Relaxed structures from a DFT study of BH3 adsorbed on Rh(111) precovered with 7.0 Cl per nm²

They can include metastable forms and reference structures, such as a clean host or a free molecule. Learned potentials proposed many of the starting structures, and made any amorphous part.

A slab (BCl7H3Rh64), relaxed in rev-vdW-DF2 with the first 32 atoms held:
75
Lattice="10.7803 0 0 -5.3901 9.336 0 0 0 22.5" pbc="T T F"
Rh 0 1.556 6
Rh 2.695 1.556 6
Rh 5.39 1.556 6
Rh 8.085 1.556 6
Rh -1.347 3.89 6
Rh 1.347 3.89 6
Rh 4.043 3.89 6
Rh 6.738 3.89 6
Rh -2.695 6.224 6
Rh 0 6.224 6
Rh 2.695 6.224 6
Rh 5.39 6.224 6
Rh -4.043 8.558 6
Rh -1.348 8.558 6
Rh 1.348 8.558 6
Rh 4.043 8.558 6
Rh 1.347 0.778 8.2
Rh 4.043 0.778 8.2
Rh 6.738 0.778 8.2
Rh 9.433 0.778 8.2
Rh 0 3.112 8.2
Rh 2.695 3.112 8.2
Rh 5.39 3.112 8.2
Rh 8.085 3.112 8.2
Rh -1.347 5.446 8.2
Rh 1.347 5.446 8.2
Rh 4.043 5.446 8.2
Rh 6.738 5.446 8.2
Rh -2.695 7.78 8.2
Rh 0 7.78 8.2
Rh 2.695 7.78 8.2
Rh 5.39 7.78 8.2
Rh 4.04 7.006 10.326
Rh 5.391 0.003 10.357
Rh 8.065 0.003 10.406
Rh -1.342 2.333 10.378
Rh 1.349 2.341 10.391
Rh 4.03 2.341 10.356
Rh 6.733 2.336 10.389
Rh -2.697 4.676 10.406
Rh -0.003 4.67 10.43
Rh 2.7 4.662 10.392
Rh 5.396 4.679 10.363
Rh -4.04 7.021 10.392
Rh -1.351 7.002 10.401
Rh 1.349 6.996 10.364
Rh -2.698 9.333 10.352
Rh 5.379 9.334 10.366
Rh -0.005 1.539 12.543
Rh 5.41 1.542 12.527
Rh 2.694 1.588 12.521
Rh 6.712 3.92 12.548
Rh 2.695 6.197 12.548
Rh -1.375 8.549 12.515
Rh 8.077 1.548 12.568
Rh -1.346 3.881 12.571
Rh 1.36 3.893 12.59
Rh 4.05 3.905 12.554
Rh -2.699 6.242 12.594
Rh 0.009 6.22 12.574
Rh 5.413 6.247 12.554
Rh -4.066 8.566 12.557
Rh 1.347 8.553 12.561
Rh 4.001 8.579 12.564
B 4.034 7.01 13.99
Cl 4.049 0.783 14.378
H 3.03 6.306 14.37
H 5.15 6.506 14.376
H 3.91 8.254 14.355
Cl 0.802 0.467 14.53
Cl 8.707 2.713 14.538
Cl 5.377 3.771 14.535
Cl 0.561 7.472 14.538
Cl 1.433 3.905 14.862
Cl -2.741 6.378 14.861

A slab (BCl7H3Rh64), relaxed in rev-vdW-DF2 with the first 32 atoms held:
75
Lattice="10.7803 0 0 -5.3901 9.336 0 0 0 22.5" pbc="T T F"
Rh 0 1.556 6
Rh 2.695 1.556 6
Rh 5.39 1.556 6
Rh 8.085 1.556 6
Rh -1.347 3.89 6
Rh 1.347 3.89 6
Rh 4.043 3.89 6
Rh 6.738 3.89 6
Rh -2.695 6.224 6
Rh 0 6.224 6
Rh 2.695 6.224 6
Rh 5.39 6.224 6
Rh -4.043 8.558 6
Rh -1.348 8.558 6
Rh 1.348 8.558 6
Rh 4.043 8.558 6
Rh 1.347 0.778 8.2
Rh 4.043 0.778 8.2
Rh 6.738 0.778 8.2
Rh 9.433 0.778 8.2
Rh 0 3.112 8.2
Rh 2.695 3.112 8.2
Rh 5.39 3.112 8.2
Rh 8.085 3.112 8.2
Rh -1.347 5.446 8.2
Rh 1.347 5.446 8.2
Rh 4.043 5.446 8.2
Rh 6.738 5.446 8.2
Rh -2.695 7.78 8.2
Rh 0 7.78 8.2
Rh 2.695 7.78 8.2
Rh 5.39 7.78 8.2
Rh 2.69 0.019 10.385
Rh 5.388 0 10.374
Rh 8.084 0.014 10.38
Rh 10.773 0.002 10.378
Rh -1.336 2.326 10.36
Rh 4.041 2.332 10.375
Rh 1.338 2.353 10.395
Rh 6.74 2.352 10.385
Rh 0 4.662 10.368
Rh 2.69 4.686 10.387
Rh 5.385 4.665 10.373
Rh 8.074 4.681 10.376
Rh -4.043 7.018 10.386
Rh -1.345 6.997 10.37
Rh 1.349 7.018 10.385
Rh 4.042 7 10.382
Rh -1.367 3.9 12.549
Rh 1.321 3.915 12.541
Rh 4.042 3.866 12.54
Rh -2.67 6.241 12.535
Rh 0.002 6.21 12.539
Rh -1.351 8.533 12.546
Rh 4.041 8.544 12.53
Rh -4.067 8.575 12.533
Rh 5.399 1.532 12.555
Rh 2.717 1.579 12.55
Rh 8.087 1.581 12.552
Rh 6.709 3.907 12.553
Rh 5.392 6.2 12.555
Rh 2.728 6.255 12.569
Rh 1.32 8.591 12.559
Rh -0.003 1.552 12.707
B -1.399 2.428 14.11
H 8.168 1.764 14.213
H -1.606 3.841 14.181
Cl 3.35 2.775 14.546
Cl 0.896 5.213 14.525
Cl 0.846 0.338 14.578
Cl 5.932 0.33 14.571
Cl 6.128 5.038 14.553
Cl -2.02 7.352 14.552
Cl 3.422 7.51 14.561
H -1.1 2.325 15.275

A slab (BCl7H3Rh64), relaxed in rev-vdW-DF2 with the first 32 atoms held:
75
Lattice="10.7803 0 0 -5.3901 9.336 0 0 0 22.5" pbc="T T F"
Rh 0 1.556 6
Rh 2.695 1.556 6
Rh 5.39 1.556 6
Rh 8.085 1.556 6
Rh -1.347 3.89 6
Rh 1.347 3.89 6
Rh 4.043 3.89 6
Rh 6.738 3.89 6
Rh -2.695 6.224 6
Rh 0 6.224 6
Rh 2.695 6.224 6
Rh 5.39 6.224 6
Rh -4.043 8.558 6
Rh -1.348 8.558 6
Rh 1.348 8.558 6
Rh 4.043 8.558 6
Rh 1.347 0.778 8.2
Rh 4.043 0.778 8.2
Rh 6.738 0.778 8.2
Rh 9.433 0.778 8.2
Rh 0 3.112 8.2
Rh 2.695 3.112 8.2
Rh 5.39 3.112 8.2
Rh 8.085 3.112 8.2
Rh -1.347 5.446 8.2
Rh 1.347 5.446 8.2
Rh 4.043 5.446 8.2
Rh 6.738 5.446 8.2
Rh -2.695 7.78 8.2
Rh 0 7.78 8.2
Rh 2.695 7.78 8.2
Rh 5.39 7.78 8.2
Rh 4.042 7.003 10.336
Rh 0.001 0 10.409
Rh 8.083 0 10.403
Rh 1.355 2.329 10.37
Rh 4.04 2.342 10.358
Rh 6.722 2.329 10.374
Rh 9.431 2.332 10.375
Rh 0.001 4.67 10.375
Rh 2.695 4.667 10.409
Rh 5.385 4.665 10.401
Rh 8.08 4.671 10.371
Rh -4.043 7.008 10.401
Rh -1.351 7.019 10.374
Rh 1.346 7.004 10.402
Rh -2.703 9.334 10.358
Rh 0.006 9.333 10.357
Rh 2.686 1.561 12.512
Rh 5.392 1.563 12.517
Rh -1.353 3.893 12.509
Rh -1.352 8.553 12.518
Rh 8.065 1.547 12.557
Rh 0.011 1.551 12.558
Rh 1.357 3.882 12.558
Rh 4.038 3.903 12.612
Rh 6.718 3.883 12.556
Rh -2.699 6.245 12.555
Rh -0.002 6.246 12.556
Rh 2.652 6.203 12.567
Rh 5.43 6.201 12.564
Rh -4.056 8.556 12.611
Rh 1.357 8.552 12.598
Rh 4.039 8.605 12.568
B 4.041 7.002 13.934
Cl 4.035 0.782 14.321
H 2.96 6.377 14.334
H 5.121 6.379 14.334
H 4.039 8.25 14.335
Cl 0.46 2.845 14.505
Cl 7.632 2.853 14.496
Cl -1.351 5.954 14.494
Cl 4.038 3.863 14.902
Cl -4.02 8.573 14.901
Cl 1.308 8.576 14.889

A slab (BCl7H3Rh64), relaxed in rev-vdW-DF2 with the first 32 atoms held:
75
Lattice="10.7803 0 0 -5.3901 9.336 0 0 0 22.5" pbc="T T F"
Rh 0 1.556 6
Rh 2.695 1.556 6
Rh 5.39 1.556 6
Rh 8.085 1.556 6
Rh -1.347 3.89 6
Rh 1.347 3.89 6
Rh 4.043 3.89 6
Rh 6.738 3.89 6
Rh -2.695 6.224 6
Rh 0 6.224 6
Rh 2.695 6.224 6
Rh 5.39 6.224 6
Rh -4.043 8.558 6
Rh -1.348 8.558 6
Rh 1.348 8.558 6
Rh 4.043 8.558 6
Rh 1.347 0.778 8.2
Rh 4.043 0.778 8.2
Rh 6.738 0.778 8.2
Rh 9.433 0.778 8.2
Rh 0 3.112 8.2
Rh 2.695 3.112 8.2
Rh 5.39 3.112 8.2
Rh 8.085 3.112 8.2
Rh -1.347 5.446 8.2
Rh 1.347 5.446 8.2
Rh 4.043 5.446 8.2
Rh 6.738 5.446 8.2
Rh -2.695 7.78 8.2
Rh 0 7.78 8.2
Rh 2.695 7.78 8.2
Rh 5.39 7.78 8.2
Rh 4.046 7 10.331
Rh 2.683 0.004 10.367
Rh 5.391 0.002 10.351
Rh 1.347 2.329 10.38
Rh 4.046 2.337 10.352
Rh 6.724 2.337 10.396
Rh 9.417 2.33 10.381
Rh -0.002 4.669 10.392
Rh 2.686 4.678 10.366
Rh 5.38 4.663 10.399
Rh 8.076 4.662 10.408
Rh -4.04 7 10.41
Rh -1.356 7.01 10.378
Rh 1.335 7.015 10.4
Rh -5.384 9.334 10.393
Rh 2.698 9.331 10.359
Rh 2.667 1.544 12.517
Rh 5.383 1.58 12.518
Rh -1.356 3.847 12.55
Rh 1.362 3.918 12.544
Rh -1.349 8.551 12.521
Rh 1.361 8.558 12.547
Rh 4.063 8.562 12.544
Rh -0.01 1.549 12.563
Rh 8.074 1.526 12.555
Rh 4.022 3.906 12.563
Rh 6.714 3.89 12.595
Rh -2.682 6.23 12.568
Rh 2.647 6.235 12.563
Rh 5.416 6.198 12.575
Rh -0.008 6.252 12.568
Rh -4.055 8.566 12.609
B 4.034 6.987 13.971
H 4.091 8.227 14.335
Cl 4.063 0.756 14.363
H 5.076 6.322 14.368
H 2.917 6.458 14.364
Cl 7.267 0.408 14.546
Cl -0.698 2.667 14.538
Cl 2.655 3.725 14.539
Cl -1.313 6.242 14.542
Cl 6.559 3.874 14.863
Cl -4.085 8.665 14.895

A slab (BCl7H3Rh64), relaxed in rev-vdW-DF2 with the first 32 atoms held:
75
Lattice="10.7803 0 0 -5.3901 9.336 0 0 0 22.5" pbc="T T F"
Rh 0 1.556 6
Rh 2.695 1.556 6
Rh 5.39 1.556 6
Rh 8.085 1.556 6
Rh -1.347 3.89 6
Rh 1.347 3.89 6
Rh 4.043 3.89 6
Rh 6.738 3.89 6
Rh -2.695 6.224 6
Rh 0 6.224 6
Rh 2.695 6.224 6
Rh 5.39 6.224 6
Rh -4.043 8.558 6
Rh -1.348 8.558 6
Rh 1.348 8.558 6
Rh 4.043 8.558 6
Rh 1.347 0.778 8.2
Rh 4.043 0.778 8.2
Rh 6.738 0.778 8.2
Rh 9.433 0.778 8.2
Rh 0 3.112 8.2
Rh 2.695 3.112 8.2
Rh 5.39 3.112 8.2
Rh 8.085 3.112 8.2
Rh -1.347 5.446 8.2
Rh 1.347 5.446 8.2
Rh 4.043 5.446 8.2
Rh 6.738 5.446 8.2
Rh -2.695 7.78 8.2
Rh 0 7.78 8.2
Rh 2.695 7.78 8.2
Rh 5.39 7.78 8.2
Rh 0.008 0 10.379
Rh 5.385 0.007 10.366
Rh 8.081 -0.001 10.383
Rh -1.345 2.346 10.378
Rh 1.342 2.332 10.385
Rh 4.048 2.336 10.372
Rh 6.75 2.346 10.394
Rh -2.691 4.669 10.372
Rh -0.001 4.684 10.385
Rh 2.696 4.674 10.371
Rh 5.399 4.675 10.356
Rh -4.043 7.011 10.373
Rh -1.358 6.998 10.381
Rh 1.35 6.999 10.367
Rh 4.056 7.012 10.393
Rh -2.685 9.333 10.386
Rh 0.011 1.567 12.528
Rh 6.736 3.869 12.546
Rh -2.69 6.23 12.534
Rh 0.005 6.201 12.544
Rh 5.369 6.24 12.542
Rh -1.366 8.582 12.543
Rh 1.349 8.562 12.521
Rh 2.709 1.555 12.587
Rh 5.422 1.566 12.559
Rh 8.073 1.584 12.551
Rh -1.309 3.908 12.583
Rh 1.351 3.908 12.587
Rh 4.044 3.89 12.556
Rh 2.717 6.243 12.553
Rh 4.054 8.534 12.559
Rh -4.008 8.583 12.586
B 2.712 3.136 14.036
Cl 9.471 0.822 14.381
H 2.728 1.906 14.411
H 1.657 3.764 14.416
H 3.796 3.76 14.372
Cl 6.703 5.439 14.368
Cl -0.01 7.788 14.378
Cl 5.989 1.822 14.767
Cl -1.087 4.187 14.843
Cl 3.215 6.664 14.755
Cl -3.691 8.671 14.849
